Relaxed structures: P-4m2 AlInAs2(100) [zincblende (110)] on Fd-3m ZnGa2O4(110)

2 cells of AlInAs2(100) on 1 of ZnGa2O4(110), with [001] along [1-10]; the film is strained by +0.5% and −0.2% in the plane and +0.0% along its normal. The learned potential PET-MAD placed the film on the substrate, for up to three pairs of terminations. DFT then relaxed up to 6 Å on each side of the interface, with the rest of the substrate held and the rest of the film rigid, and the same atoms of each slab alone.

The interface (12 Al, 24 As, 28 Ga, 12 In, 56 O and 14 Zn atoms), relaxed in r2SCAN+rVV10:
146
Lattice="5.8848 0 0 0 8.3223 0 0 0 60.48" pbc="T T F"
O 2.953 4.869 7.921
O 2.944 1.288 8.301
Ga 2.947 3.179 8.344
Zn 2.944 6.181 9.315
O 1.428 7.407 9.625
O 4.459 7.407 9.626
Ga 1.605 0.915 9.703
Ga 4.281 0.913 9.706
O 1.551 2.928 9.671
O 4.336 2.924 9.676
Zn 0 3.943 9.928
O 0.002 0.962 10.81
Ga 0.002 7.223 10.883
O 2.943 1.165 11.075
Ga 2.942 3.124 11.156
O 2.942 5.07 11.186
O 0.001 5.299 11.198
Zn 0 2.032 12.521
Ga 1.485 5.237 12.539
Ga 4.399 5.237 12.538
O 1.31 7.183 12.522
O 4.574 7.184 12.524
O 1.576 3.222 12.557
O 4.307 3.221 12.558
Zn 2.942 8.228 12.597
O 2.942 5.106 13.867
O 0 5.296 13.867
Ga 2.942 3.121 14.002
Ga 0 7.282 14.002
O 0 0.945 14.136
O 2.942 1.135 14.136
Ga 1.471 1.04 15.473
Ga 4.414 1.04 15.473
O 1.605 3.026 15.473
O 4.279 3.026 15.473
Zn 0 4.161 15.473
Zn 2.942 6.242 15.473
O 1.337 7.377 15.473
O 4.548 7.377 15.473
O 0 0.945 16.81
O 2.942 1.135 16.81
Ga 2.942 3.121 16.944
Ga 0 7.282 16.944
O 2.942 5.106 17.078
O 0 5.296 17.078
Zn 2.942 0 18.415
Zn 0 2.081 18.415
O 1.605 3.216 18.415
O 4.279 3.216 18.415
Ga 1.471 5.202 18.415
Ga 4.414 5.202 18.415
O 1.337 7.187 18.415
O 4.548 7.187 18.415
O 2.942 5.106 19.752
O 0 5.296 19.752
Ga 2.942 3.121 19.886
Ga 0 7.282 19.886
O 0 0.945 20.021
O 2.942 1.135 20.021
Ga 1.471 1.04 21.358
Ga 4.414 1.04 21.358
O 1.605 3.026 21.358
O 4.279 3.026 21.358
Zn 0 4.161 21.358
Zn 2.942 6.242 21.358
O 1.337 7.377 21.358
O 4.548 7.377 21.358
O 0 0.945 22.695
O 2.942 1.135 22.695
Ga 2.942 3.121 22.829
Ga 0 7.282 22.829
O 2.942 5.106 22.963
O 0 5.296 22.963
O 1.585 3.197 24.221
Zn 5.874 2.061 24.324
O 4.273 3.2 24.289
Ga 1.455 5.198 24.294
Ga 4.4 5.223 24.29
O 4.551 7.202 24.253
Zn 2.94 8.307 24.318
O 1.313 7.201 24.37
O 2.929 5.101 25.577
O 5.872 5.314 25.642
Ga 2.891 3.091 25.689
Ga 5.841 7.276 25.833
O 5.865 0.952 26.003
O 2.884 1.076 26.006
O 1.465 3.108 26.952
O 4.427 7.34 27.038
Zn 2.88 6.314 27.121
O 4.138 2.97 27.158
Zn 5.766 4.16 27.222
Ga 4.378 0.925 27.283
Ga 1.434 1.182 27.277
O 1.297 7.544 27.55
Ga 2.936 3.613 28.55
O 2.047 5.29 28.566
O 2.051 1.947 29.004
Al 0.869 6.583 29.136
As 5.157 0.394 29.597
As 5.137 4.451 29.647
Al 0.65 2.336 30.079
As 1.87 6.838 31.548
In 3.51 0.557 31.669
In 3.554 4.868 31.79
As 2.056 2.704 32.006
As 5.133 0.56 33.768
As 5.183 4.783 33.823
Al 0.661 6.852 33.758
Al 0.563 2.655 33.9
In 3.561 0.595 35.888
As 1.97 2.678 35.89
In 3.561 4.756 35.888
As 1.97 6.84 35.89
As 5.167 0.593 37.958
Al 0.621 2.675 37.96
As 5.167 4.754 37.958
Al 0.621 6.836 37.96
In 3.561 0.595 40.029
As 1.97 2.678 40.03
In 3.561 4.756 40.029
As 1.97 6.84 40.03
As 5.167 0.593 42.099
Al 0.621 2.675 42.101
As 5.167 4.754 42.099
Al 0.621 6.836 42.101
In 3.561 0.595 44.17
As 1.97 2.678 44.171
In 3.561 4.756 44.17
As 1.97 6.84 44.171
As 5.167 0.593 46.24
Al 0.621 2.675 46.242
As 5.167 4.754 46.24
Al 0.621 6.836 46.242
In 3.551 0.595 48.283
As 1.943 2.676 48.32
In 3.551 4.756 48.283
As 1.943 6.838 48.32
As 5.162 0.593 50.384
Al 0.619 2.673 50.444
As 5.162 4.754 50.384
Al 0.619 6.834 50.444
In 3.123 0.592 51.978
In 3.123 4.753 51.978
As 1.753 2.671 52.624
As 1.753 6.832 52.624

The strained slab of P-4m2 AlInAs2(100) [zincblende (110)] alone (12 Al, 24 As and 12 In atoms), relaxed in r2SCAN+rVV10:
48
Lattice="5.8848 0 0 0 8.3223 0 0 0 38.4" pbc="T T F"
As 5.031 0.634 7.563
As 5.031 4.795 7.563
Al 0.219 2.714 8.327
Al 0.219 6.875 8.327
In 3.602 0.633 9.802
In 3.602 4.794 9.802
As 2.003 2.713 9.983
As 2.003 6.875 9.983
As 5.142 0.633 11.969
Al 0.616 2.714 12.035
As 5.142 4.794 11.969
Al 0.616 6.875 12.035
In 3.569 0.63 14.077
As 1.978 2.713 14.078
In 3.569 4.791 14.077
As 1.978 6.875 14.078
As 5.175 0.628 16.147
Al 0.629 2.71 16.148
As 5.175 4.789 16.147
Al 0.629 6.871 16.148
In 3.569 0.63 18.218
As 1.978 2.713 18.219
In 3.569 4.791 18.218
As 1.978 6.875 18.219
As 5.175 0.628 20.287
Al 0.629 2.71 20.289
As 5.175 4.789 20.287
Al 0.629 6.871 20.289
In 3.569 0.63 22.358
As 1.978 2.713 22.359
In 3.569 4.791 22.358
As 1.978 6.875 22.359
As 5.175 0.628 24.428
Al 0.629 2.71 24.43
As 5.175 4.789 24.428
Al 0.629 6.871 24.43
In 3.559 0.63 26.472
As 1.951 2.712 26.509
In 3.559 4.791 26.472
As 1.951 6.873 26.509
As 5.17 0.628 28.572
Al 0.627 2.708 28.632
As 5.17 4.789 28.572
Al 0.627 6.869 28.632
In 3.131 0.627 30.166
In 3.131 4.788 30.166
As 1.761 2.706 30.812
As 1.761 6.867 30.812

The interface (12 Al, 24 As, 28 Ga, 12 In, 56 O and 14 Zn atoms), relaxed in r2SCAN+rVV10:
146
Lattice="5.8848 0 0 0 8.3223 0 0 0 60.48" pbc="T T F"
O 2.953 4.869 7.575
O 2.944 1.288 7.955
Ga 2.947 3.179 7.998
Zn 2.944 6.181 8.969
O 1.551 2.928 9.324
O 4.336 2.924 9.33
O 1.428 7.407 9.279
O 4.459 7.407 9.279
Ga 1.605 0.915 9.357
Ga 4.281 0.913 9.36
Zn 0 3.943 9.582
O 0.002 0.962 10.463
Ga 0.002 7.223 10.536
O 2.943 1.165 10.728
Ga 2.942 3.124 10.81
O 2.942 5.07 10.84
O 0.001 5.299 10.852
Zn 0 2.032 12.174
O 1.576 3.222 12.211
O 4.307 3.221 12.211
Ga 1.485 5.237 12.192
Ga 4.399 5.237 12.191
O 1.31 7.183 12.176
O 4.574 7.184 12.177
Zn 2.942 8.228 12.25
O 2.942 5.106 13.521
O 0 5.296 13.521
Ga 2.942 3.121 13.655
Ga 0 7.282 13.655
O 0 0.945 13.789
O 2.942 1.135 13.789
Ga 1.471 1.04 15.126
Ga 4.414 1.04 15.126
O 1.605 3.026 15.126
O 4.279 3.026 15.126
Zn 0 4.161 15.126
Zn 2.942 6.242 15.126
O 1.337 7.377 15.126
O 4.548 7.377 15.126
O 0 0.945 16.463
O 2.942 1.135 16.463
Ga 2.942 3.121 16.598
Ga 0 7.282 16.598
O 2.942 5.106 16.732
O 0 5.296 16.732
Zn 2.942 0 18.069
Zn 0 2.081 18.069
O 1.605 3.216 18.069
O 4.279 3.216 18.069
Ga 1.471 5.202 18.069
Ga 4.414 5.202 18.069
O 1.337 7.187 18.069
O 4.548 7.187 18.069
O 2.942 5.106 19.406
O 0 5.296 19.406
Ga 2.942 3.121 19.54
Ga 0 7.282 19.54
O 0 0.945 19.674
O 2.942 1.135 19.674
Ga 1.471 1.04 21.011
Ga 4.414 1.04 21.011
O 1.605 3.026 21.011
O 4.279 3.026 21.011
Zn 0 4.161 21.011
Zn 2.942 6.242 21.011
O 1.337 7.377 21.011
O 4.548 7.377 21.011
O 0 0.945 22.348
O 2.942 1.135 22.348
Ga 2.942 3.121 22.482
Ga 0 7.282 22.482
O 2.942 5.106 22.617
O 0 5.296 22.617
O 1.585 3.227 23.906
O 4.296 3.225 23.919
Ga 4.417 5.218 23.95
Zn 2.942 8.232 23.886
Zn 5.883 2.071 23.95
Ga 1.463 5.217 23.955
O 1.307 7.171 23.96
O 4.574 7.172 23.96
Ga 2.938 3.132 25.312
O 2.943 5.09 25.269
O 2.945 1.166 25.416
O 5.873 5.26 25.367
O 5.865 1 25.638
Ga 5.875 7.217 25.563
Ga 1.556 0.969 26.717
O 1.563 2.987 26.738
Ga 4.3 0.97 26.776
O 4.265 2.957 26.821
O 1.423 7.449 26.793
O 4.46 7.463 26.811
Zn 2.956 6.27 26.899
Zn 5.847 4.073 26.954
Ga 2.867 3.256 28.116
O 2.858 1.314 28.218
O 2.968 5.034 28.412
As 0.262 3.465 29.669
As 0.067 7.623 29.698
In 1.718 5.648 30.06
In 1.695 1.202 30.177
Al 4.887 3.516 31.837
As 3.568 1.416 31.947
As 3.535 5.583 31.93
Al 4.918 7.644 31.913
In 1.936 1.417 34.011
As 0.325 3.486 33.958
In 1.942 5.55 34.006
As 0.359 7.644 34.008
As 3.55 1.403 36.066
Al 4.889 3.485 36.067
As 3.55 5.564 36.066
Al 4.889 7.646 36.067
In 1.944 1.405 38.136
As 0.353 3.489 38.138
In 1.944 5.566 38.136
As 0.353 7.65 38.138
As 3.55 1.403 40.206
Al 4.889 3.485 40.208
As 3.55 5.564 40.206
Al 4.889 7.646 40.208
In 1.944 1.405 42.277
As 0.353 3.489 42.278
In 1.944 5.566 42.277
As 0.353 7.65 42.278
As 3.55 1.403 44.347
Al 4.889 3.485 44.349
As 3.55 5.564 44.347
Al 4.889 7.646 44.349
In 1.944 1.405 46.418
As 0.353 3.489 46.419
In 1.944 5.566 46.418
As 0.353 7.65 46.419
As 3.524 1.411 48.516
Al 4.871 3.491 48.461
As 3.524 5.572 48.516
Al 4.871 7.653 48.461
As 0.377 3.487 50.503
As 0.377 7.649 50.503
In 1.977 1.407 50.678
In 1.977 5.568 50.678
Al 4.494 3.493 52.17
Al 4.494 7.654 52.17
As 3.416 1.409 52.909
As 3.416 5.57 52.909

The strained slab of P-4m2 AlInAs2(100) [zincblende (110)] alone (12 Al, 24 As and 12 In atoms), relaxed in r2SCAN+rVV10:
48
Lattice="5.8848 0 0 0 8.3223 0 0 0 38.4" pbc="T T F"
As 0.115 3.45 7.586
As 0.115 7.611 7.586
In 1.486 1.371 8.237
In 1.486 5.532 8.238
As 3.526 1.371 9.831
Al 4.867 3.451 9.767
As 3.526 5.532 9.831
Al 4.867 7.612 9.767
In 1.911 1.373 11.928
As 0.304 3.454 11.889
In 1.911 5.534 11.928
As 0.305 7.615 11.889
As 3.53 1.371 13.97
Al 4.87 3.453 13.972
As 3.53 5.532 13.97
Al 4.87 7.614 13.972
In 1.925 1.373 16.041
As 0.334 3.456 16.043
In 1.925 5.534 16.041
As 0.334 7.618 16.043
As 3.53 1.371 18.111
Al 4.87 3.453 18.113
As 3.53 5.532 18.111
Al 4.87 7.614 18.113
In 1.925 1.373 20.182
As 0.334 3.456 20.183
In 1.925 5.534 20.182
As 0.334 7.618 20.183
As 3.53 1.371 22.252
Al 4.87 3.453 22.254
As 3.53 5.532 22.252
Al 4.87 7.614 22.254
In 1.925 1.373 24.323
As 0.334 3.456 24.324
In 1.925 5.534 24.323
As 0.334 7.618 24.324
As 3.504 1.379 26.421
Al 4.851 3.459 26.366
As 3.504 5.54 26.421
Al 4.851 7.62 26.366
As 0.357 3.455 28.408
As 0.357 7.617 28.408
In 1.958 1.374 28.583
In 1.958 5.536 28.583
Al 4.475 3.461 30.075
Al 4.475 7.622 30.075
As 3.397 1.377 30.814
As 3.397 5.538 30.814
